Relaxed structures: P6/mmm ThIr5(0001) on Fm-3m Li3Sb(111)

3 cells of ThIr5(0001) on 4 of Li3Sb(111), with [01-10] along [10-1]; the film is strained by +0.9% and +0.9% in the plane and −0.4% along its normal. The learned potential PET-MAD placed the film on the substrate, for up to three pairs of terminations. DFT then relaxed up to 6 Å on each side of the interface, with the rest of the substrate held and the rest of the film rigid, and the same atoms of each slab alone.

The interface (45 Ir, 72 Li, 24 Sb and 9 Th atoms), relaxed in r2SCAN+rVV10:
150
Lattice="-9.2287 0 0 4.6144 -7.9923 0 0 0 48" pbc="T T F"
Li 2.293 -4.01 7.213
Li -0.014 -0.013 7.213
Li -2.163 -6.582 7.637
Li -4.47 -2.586 7.637
Li 2.133 -6.767 7.745
Li -0.175 -2.771 7.745
Sb -4.688 -5.374 8.365
Sb -6.995 -1.378 8.365
Sb 0.051 -5.304 8.624
Sb -2.256 -1.308 8.624
Li -2.347 -4.027 9.249
Li -4.654 -0.03 9.249
Li -4.604 -7.988 9.651
Li -6.911 -3.992 9.651
Li 2.213 -6.719 10.452
Li -2.199 -6.615 10.503
Li -0.094 -2.723 10.452
Li -4.506 -2.619 10.503
Li -4.626 -5.342 11.313
Li -6.934 -1.346 11.313
Li 0.023 -5.318 11.413
Li -2.284 -1.322 11.413
Sb -2.307 -3.996 12.32
Sb 2.307 -3.996 12.32
Sb -4.614 0 12.32
Sb 0 0 12.32
Li -2.307 -6.66 13.262
Li 2.307 -6.66 13.262
Li -4.614 -2.664 13.262
Li 0 -2.664 13.262
Li -4.614 -5.328 14.204
Li 0 -5.328 14.204
Li -6.921 -1.332 14.204
Li -2.307 -1.332 14.204
Li -2.307 -3.996 15.145
Li 2.307 -3.996 15.145
Li -4.614 0 15.145
Li 0 0 15.145
Sb -2.307 -6.66 16.087
Sb 2.307 -6.66 16.087
Sb -4.614 -2.664 16.087
Sb 0 -2.664 16.087
Li -4.614 -5.328 17.029
Li 0 -5.328 17.029
Li -6.921 -1.332 17.029
Li -2.307 -1.332 17.029
Li -2.307 -3.996 17.971
Li 2.307 -3.996 17.971
Li -4.614 0 17.971
Li 0 0 17.971
Li -2.307 -6.66 18.913
Li 2.307 -6.66 18.913
Li -4.614 -2.664 18.913
Li 0 -2.664 18.913
Sb -4.614 -5.328 19.855
Sb 0 -5.328 19.855
Sb -6.921 -1.332 19.855
Sb -2.307 -1.332 19.855
Li -2.307 -3.996 20.797
Li 2.307 -3.996 20.797
Li -4.614 0 20.797
Li 0 0 20.797
Li -2.307 -6.66 21.739
Li 2.307 -6.66 21.739
Li -4.614 -2.664 21.739
Li 0 -2.664 21.739
Li -4.614 -5.328 22.681
Li 0 -5.328 22.681
Li -6.921 -1.332 22.681
Li -2.307 -1.332 22.681
Sb -4.593 -7.98 23.614
Sb -6.89 -3.984 23.618
Sb -4.668 0 23.631
Sb -2.3 -3.99 23.651
Li 2.292 -6.659 24.41
Li -0.044 -2.668 24.356
Li -2.359 -6.603 24.625
Li -4.558 -2.66 24.614
Li -7.173 -1.622 25.385
Li 0.479 -5.013 25.502
Li -1.818 -1.012 25.514
Li -5.001 -5.282 26.059
Li -4.726 -0.058 26.392
Li -2.383 -3.87 26.478
Sb 2.073 -6.767 27.249
Sb 0.004 -2.626 27.22
Sb -4.696 -2.629 27.681
Li 2.182 -4.064 27.892
Li -0.19 -0.02 27.969
Sb -2.628 -6.214 28.084
Li -2.396 -1.296 28.109
Li 0.011 -5.369 28.151
Li -7.086 -1.253 28.151
Li -5.555 -5.838 29.239
Li -5.263 -0.366 29.234
Li -1.435 -3.493 29.313
Ir 1.432 -7.219 29.938
Ir 0.836 -2.271 29.956
Ir -5.836 -3.262 30.066
Ir -3.466 -7.539 30.239
Ir -1.103 -6.039 30.329
Ir -3.477 -4.721 30.264
Ir -3.479 -2.068 30.281
Ir 1.175 -4.722 30.404
Ir -1.191 -0.782 30.374
Ir 0.502 -6.274 32.317
Ir -2.756 -6.089 32.337
Th 3.523 -6.141 32.347
Ir -4.521 -3.431 32.299
Ir -7.203 -3.187 32.277
Ir 0.461 -1.037 32.285
Ir -2.869 -0.607 32.292
Th -1.285 -3.513 32.408
Th -5.826 -0.65 32.357
Ir -3.555 -7.43 34.391
Ir 1.084 -4.732 34.361
Ir -3.526 -2.101 34.361
Ir -1.19 -0.842 34.421
Ir -1.18 -6.119 34.462
Ir -3.447 -4.733 34.469
Ir 1.167 -7.416 34.573
Ir -5.804 -3.534 34.557
Ir 1.152 -2.098 34.559
Th 3.408 -6.129 36.368
Th -1.207 -3.465 36.368
Th -5.821 -0.801 36.368
Ir -2.794 -6.174 36.662
Ir 0.382 -6.03 36.66
Ir 1.821 -3.51 36.662
Ir -4.233 -3.366 36.66
Ir -2.793 -0.846 36.662
Ir 0.382 -0.702 36.66
Ir 1.279 -7.344 38.724
Ir -1.186 -6.292 38.718
Ir -3.335 -4.68 38.724
Ir -5.8 -3.628 38.718
Ir -7.95 -2.016 38.724
Ir -1.186 -0.964 38.718
Ir -3.624 -7.367 38.867
Ir 0.991 -4.703 38.867
Ir -3.624 -2.039 38.867
Th 3.42 -6.115 40.567
Th -1.195 -3.451 40.567
Th -5.809 -0.787 40.567
Ir 0.187 -6.435 40.97
Ir -2.53 -5.821 40.973
Ir -4.427 -3.771 40.97
Ir -7.145 -3.157 40.973
Ir 0.187 -1.107 40.97
Ir -2.53 -0.493 40.973

The strained slab of P6/mmm ThIr5(0001) alone (45 Ir and 9 Th atoms), relaxed in r2SCAN+rVV10:
54
Lattice="-9.2287 0 0 4.6144 -7.9923 0 0 0 24" pbc="T T F"
Ir 1.062 -7.395 6.64
Ir -1.255 -6.073 6.569
Ir -5.868 -3.404 6.568
Ir 1.022 -2.088 6.644
Ir -1.255 -0.743 6.572
Ir -3.566 -4.738 6.661
Ir -3.566 -7.399 6.784
Ir 1.045 -4.733 6.79
Ir -3.571 -2.067 6.786
Th 3.359 -6.07 8.389
Th -1.275 -3.4 8.39
Th -5.883 -0.738 8.386
Ir 0.123 -6.19 8.764
Ir -2.622 -5.974 8.764
Ir -4.51 -3.508 8.765
Ir -7.242 -3.296 8.762
Ir 0.131 -0.86 8.765
Ir -2.647 -0.626 8.763
Ir -3.606 -7.386 10.747
Ir 1.009 -4.721 10.745
Ir -3.606 -2.055 10.748
Ir 1.088 -7.387 10.909
Ir -3.526 -4.723 10.896
Ir 1.089 -2.058 10.906
Ir -1.258 -6.134 10.986
Ir -5.874 -3.473 10.988
Ir -1.259 -0.808 10.979
Th 3.341 -6.091 12.773
Th -1.273 -3.426 12.773
Th -5.888 -0.762 12.773
Ir -2.86 -6.136 13.066
Ir 0.315 -5.992 13.065
Ir 1.754 -3.472 13.066
Ir -4.299 -3.328 13.065
Ir -2.86 -0.808 13.066
Ir 0.315 -0.663 13.065
Ir 1.212 -7.306 15.129
Ir -1.253 -6.254 15.123
Ir -3.402 -4.642 15.129
Ir -5.867 -3.59 15.123
Ir -8.016 -1.978 15.129
Ir -1.253 -0.925 15.123
Ir -3.69 -7.329 15.271
Ir 0.924 -4.664 15.271
Ir -3.69 -2 15.271
Th 3.353 -6.077 16.971
Th -1.262 -3.413 16.971
Th -5.876 -0.749 16.971
Ir 0.12 -6.397 17.375
Ir -2.597 -5.783 17.377
Ir -4.494 -3.733 17.375
Ir -7.211 -3.119 17.377
Ir 0.12 -1.069 17.375
Ir -2.597 -0.455 17.377

The interface (45 Ir, 72 Li, 24 Sb and 9 Th atoms), relaxed in r2SCAN+rVV10:
150
Lattice="-9.2287 0 0 4.6144 -7.9923 0 0 0 48" pbc="T T F"
Li 2.293 -4.01 7.152
Li -0.014 -0.013 7.152
Li -2.163 -6.582 7.576
Li -4.47 -2.586 7.576
Li 2.133 -6.767 7.684
Li -0.175 -2.771 7.684
Sb -4.688 -5.374 8.304
Sb -6.995 -1.378 8.304
Sb 0.051 -5.304 8.563
Sb -2.256 -1.308 8.563
Li -2.347 -4.027 9.188
Li -4.654 -0.03 9.188
Li -4.604 -7.988 9.59
Li -6.911 -3.992 9.59
Li 2.213 -6.719 10.391
Li -2.199 -6.615 10.442
Li -0.094 -2.723 10.391
Li -4.506 -2.619 10.442
Li -4.626 -5.342 11.252
Li -6.934 -1.346 11.252
Li 0.023 -5.318 11.352
Li -2.284 -1.322 11.352
Sb -2.307 -3.996 12.258
Sb 2.307 -3.996 12.258
Sb -4.614 0 12.258
Sb 0 0 12.258
Li -2.307 -6.66 13.2
Li 2.307 -6.66 13.2
Li -4.614 -2.664 13.2
Li 0 -2.664 13.2
Li -4.614 -5.328 14.142
Li 0 -5.328 14.142
Li -6.921 -1.332 14.142
Li -2.307 -1.332 14.142
Li -2.307 -3.996 15.084
Li 2.307 -3.996 15.084
Li -4.614 0 15.084
Li 0 0 15.084
Sb -2.307 -6.66 16.026
Sb 2.307 -6.66 16.026
Sb -4.614 -2.664 16.026
Sb 0 -2.664 16.026
Li -4.614 -5.328 16.968
Li 0 -5.328 16.968
Li -6.921 -1.332 16.968
Li -2.307 -1.332 16.968
Li -2.307 -3.996 17.91
Li 2.307 -3.996 17.91
Li -4.614 0 17.91
Li 0 0 17.91
Li -2.307 -6.66 18.852
Li 2.307 -6.66 18.852
Li -4.614 -2.664 18.852
Li 0 -2.664 18.852
Sb -4.614 -5.328 19.794
Sb 0 -5.328 19.794
Sb -6.921 -1.332 19.794
Sb -2.307 -1.332 19.794
Li -2.307 -3.996 20.736
Li 2.307 -3.996 20.736
Li -4.614 0 20.736
Li 0 0 20.736
Li -2.307 -6.66 21.678
Li 2.307 -6.66 21.678
Li -4.614 -2.664 21.678
Li 0 -2.664 21.678
Li -4.614 -5.328 22.619
Li 0 -5.328 22.619
Li -6.921 -1.332 22.619
Li -2.307 -1.332 22.619
Sb 0.003 -7.979 23.506
Sb -2.298 -3.992 23.506
Sb 2.277 -4.007 23.564
Sb -0.014 -0.003 23.622
Li 2.303 -6.737 24.448
Li -4.603 -2.649 24.361
Li -0.079 -2.615 24.445
Li -2.346 -6.668 24.605
Li -2.438 -1.394 25.348
Li -6.937 -1.998 25.643
Li -5.222 -4.98 25.66
Li 0.652 -4.938 25.693
Li -0.118 -7.857 26.178
Li -2.265 -4.138 26.179
Li -4.579 -7.952 26.584
Sb -4.562 -2.61 27.134
Sb 2.317 -6.654 27.677
Sb -0.014 -2.628 27.66
Sb -2.333 -6.637 27.816
Li -6.86 -3.925 28.026
Li -2.289 -1.304 28.079
Li 0.027 -5.288 28.174
Li -4.686 -5.235 28.423
Li -6.899 -1.384 28.411
Li -2.41 -3.789 28.578
Li -4.496 -0.148 28.572
Ir -1.622 -7.755 30.234
Ir 2.615 -5.328 30.225
Ir 1.253 -2.959 30.211
Ir 1.912 -7.962 30.255
Ir -2.964 -5.477 30.259
Ir -1.364 -2.337 30.278
Th -4.53 -7.893 30.721
Th -4.676 -2.673 30.657
Th -0.102 -5.35 31.158
Ir -6.909 -1.372 32.275
Ir -4.666 -5.259 32.352
Ir -2.381 -3.923 32.35
Ir -4.62 -0.059 32.353
Ir -6.923 -3.959 32.477
Ir -2.378 -1.334 32.481
Ir -2.419 -6.707 32.625
Ir 2.346 -6.68 32.572
Ir -0.021 -2.566 32.579
Ir 1.348 -7.944 34.604
Ir -6.135 -5.271 34.614
Ir -3.078 -5.142 34.579
Ir -1.609 -2.79 34.603
Ir -7.614 -2.464 34.594
Ir -6.064 -0.165 34.562
Th -4.619 -2.676 34.705
Th 4.539 -7.946 34.765
Th 0.013 -5.283 34.91
Ir -0.022 -7.733 36.782
Ir -2.514 -6.729 36.785
Ir 2.476 -6.732 36.786
Ir -4.636 -5.069 36.782
Ir -2.138 -4.068 36.786
Ir 2.1 -4.064 36.785
Ir -0.022 -2.405 36.782
Ir -6.753 -1.404 36.786
Ir -2.514 -1.4 36.785
Ir -1.563 -7.958 38.93
Ir 1.509 -7.96 38.929
Th 4.594 -7.963 38.915
Ir -3.106 -5.296 38.929
Th -0.02 -5.299 38.915
Ir 3.051 -5.294 38.93
Th -4.634 -2.635 38.915
Ir -1.563 -2.63 38.93
Ir 1.509 -2.632 38.929
Ir -0.027 -7.933 41.004
Ir -2.367 -6.642 41.004
Ir 2.321 -6.648 40.999
Ir -4.641 -5.269 41.004
Ir -2.293 -3.984 40.999
Ir 2.247 -3.978 41.004
Ir -0.027 -2.605 41.004
Ir -6.908 -1.32 40.999
Ir -2.367 -1.314 41.004

The strained slab of P6/mmm ThIr5(0001) alone (45 Ir and 9 Th atoms), relaxed in r2SCAN+rVV10:
54
Lattice="-9.2287 0 0 4.6144 -7.9923 0 0 0 24" pbc="T T F"
Ir -1.326 -7.595 6.658
Ir -3.31 -5.702 6.658
Ir -5.94 -4.931 6.658
Ir 1.304 -3.038 6.658
Ir -1.326 -2.267 6.658
Ir -3.31 -0.374 6.658
Th 4.605 -7.981 7.022
Th -0.009 -5.317 7.022
Th -4.624 -2.653 7.022
Ir 2.306 -6.652 8.668
Ir -2.308 -3.988 8.668
Ir -6.922 -1.324 8.668
Ir -0.011 -7.947 8.928
Ir -2.345 -6.663 8.928
Ir -4.625 -5.282 8.928
Ir 2.269 -3.999 8.928
Ir -0.011 -2.618 8.928
Ir -2.345 -1.335 8.928
Ir 1.63 -7.853 10.959
Ir 3.006 -5.467 10.96
Ir -2.984 -5.189 10.959
Ir -1.608 -2.803 10.96
Ir -7.599 -2.525 10.959
Ir -6.222 -0.139 10.96
Th -4.619 -7.983 11.086
Th -0.005 -5.319 11.086
Th -4.619 -2.654 11.086
Ir 0.009 -7.766 13.139
Ir -2.483 -6.762 13.142
Ir 2.507 -6.765 13.143
Ir -4.605 -5.102 13.139
Ir -2.107 -4.101 13.143
Ir 2.131 -4.098 13.142
Ir 0.009 -2.438 13.139
Ir -6.722 -1.437 13.143
Ir -2.483 -1.434 13.142
Ir -1.532 -7.991 15.286
Ir -6.147 -5.327 15.286
Ir -3.075 -5.329 15.286
Th 0.011 -5.332 15.271
Ir -7.689 -2.665 15.286
Th -4.603 -2.668 15.271
Ir -1.532 -2.663 15.286
Th -9.218 -0.004 15.271
Ir -3.075 -0.001 15.286
Ir 0.004 -7.966 17.36
Ir -2.336 -6.675 17.36
Ir 2.352 -6.681 17.356
Ir -4.61 -5.302 17.36
Ir -2.262 -4.017 17.356
Ir 2.278 -4.011 17.36
Ir 0.004 -2.638 17.36
Ir -6.877 -1.353 17.356
Ir -2.336 -1.347 17.36
